Relaxed crystal structures

Cu6TaVS8 (P-4m2), relaxed in HSE06:
{"group": "P-4m2", "cell": {"a": 7.801, "c": 5.525}, "sites": [["Cu", "1a", 0, 0, 0], ["Cu", "1b", 0.5, 0.5, 0], ["Cu", "4i", 0.2462, 0.2462, 0.5], ["Ta", "1c", 0.5, 0.5, 0.5], ["V", "1d", 0, 0, 0.5], ["S", "4j", 0.2277, 0, 0.2707], ["S", "4k", 0.2594, 0.5, 0.261]]}

Ba2Cu3VS6 (C2/c), relaxed in HSE06:
{"group": "C2/c", "cell": {"a": 15.126, "b": 8.995, "c": 10.707, "beta": 132.85}, "sites": [["Ba", "8f", 0.1814, 0.0395, 0.0561], ["Cu", "4e", 0, 0.6682, 0.25], ["Cu", "8f", 0.015, 0.3317, 0.5102], ["V", "4e", 0, 0.3638, 0.25], ["S", "8f", 0.1142, 0.5005, 0.9778], ["S", "8f", 0.1221, 0.1833, 0.7393], ["S", "8f", 0.1199, 0.2306, 0.2564]]}

Ba2Cu3VS6 (C2/c), relaxed in HSEsol:
{"group": "C2/c", "cell": {"a": 14.885, "b": 8.862, "c": 10.59, "beta": 133.44}, "sites": [["Ba", "8f", 0.1795, 0.0374, 0.0546], ["Cu", "4e", 0, 0.6666, 0.25], ["Cu", "8f", 0.011, 0.336, 0.508], ["V", "4e", 0, 0.3621, 0.25], ["S", "8f", 0.1168, 0.5008, 0.9814], ["S", "8f", 0.1208, 0.1823, 0.7375], ["S", "8f", 0.1228, 0.2286, 0.2591]]}

Cu3VSe2S2 (Cmm2), relaxed in HSE06:
{"group": "Cmm2", "cell": {"a": 7.706, "b": 8.017, "c": 5.559}, "sites": [["Cu", "2a", 0, 0, 0], ["Cu", "4c", 0.25, 0.25, 0.4844], ["V", "2a", 0, 0, 0.4928], ["Se", "4d", 0.247, 0, 0.7316], ["S", "4e", 0, 0.2213, 0.2645]]}

KCu2VS4 (Ama2), relaxed in HSE06:
{"group": "Ama2", "cell": {"a": 7.478, "b": 18.138, "c": 5.425}, "sites": [["K", "4b", 0.25, 0.183, 0], ["Cu", "4a", 0, 0, 0.2502], ["Cu", "4b", 0.25, 0.393, 0.2322], ["V", "4b", 0.25, 0.3915, 0.7324], ["S", "4b", 0.25, 0.2957, 0.5047], ["S", "4b", 0.25, 0.4912, 0.5025], ["S", "8c", 0.0131, 0.3904, 0.9613]]}

Cu3VSe4 (P-43m), relaxed in HSE06:
{"group": "P-43m", "cell": {"a": 5.665}, "sites": [["Cu", "3c", 0, 0.5, 0.5], ["V", "1b", 0.5, 0.5, 0.5], ["Se", "4e", 0.2634, 0.2634, 0.2634]]}
